Relaxed structures: Fm-3m ScAs(100) on Fm-3m Ir(100)

1 cell of ScAs(100) on 2 of Ir(100), with [01-1] along [001]; the film is strained by −0.9% and −0.9% in the plane and +0.6% along its normal. The learned potential PET-MAD placed the film on the substrate, for up to three pairs of terminations. DFT then relaxed up to 6 Å on each side of the interface, with the rest of the substrate held and the rest of the film rigid, and the same atoms of each slab alone.

The interface (5 As, 14 Ir and 5 Sc atoms), relaxed in r2SCAN+rVV10:
24
Lattice="2.71 2.71 0 -2.71 2.71 0 0 0 38.4" pbc="T T F"
Ir -2.705 2.704 7.011
Ir 0.005 2.704 7.011
Ir -1.352 4.062 8.835
Ir 1.358 4.062 8.835
Ir -2.709 2.709 10.763
Ir 0.001 2.709 10.763
Ir -1.355 1.355 12.694
Ir 1.355 1.355 12.694
Ir 0 0 14.613
Ir 0 2.71 14.613
Ir 1.355 1.355 16.449
Ir -1.355 1.355 16.574
Ir 0 0 18.457
Ir 0.001 2.71 18.462
As -1.354 1.355 20.2
Sc 1.356 1.355 20.527
Sc -1.353 1.356 23.182
As 1.357 1.356 23.169
As -1.353 1.356 25.894
Sc -1.353 4.066 25.894
Sc -1.351 1.36 28.643
As 1.355 1.358 28.622
Sc 1.354 1.362 31.271
As -1.353 1.36 31.46

The strained slab of Fm-3m ScAs(100) alone (5 As and 5 Sc atoms), relaxed in r2SCAN+rVV10:
10
Lattice="2.71 2.71 0 -2.71 2.71 0 0 0 25.6" pbc="T T F"
As -1.352 1.361 7.224
Sc 1.359 1.361 7.416
Sc -1.35 1.359 10.03
As 1.36 1.359 10.076
As -1.349 1.358 12.796
Sc -1.349 4.068 12.796
Sc -1.347 1.362 15.545
As 1.36 1.36 15.524
Sc 1.359 1.363 18.174
As -1.349 1.361 18.362
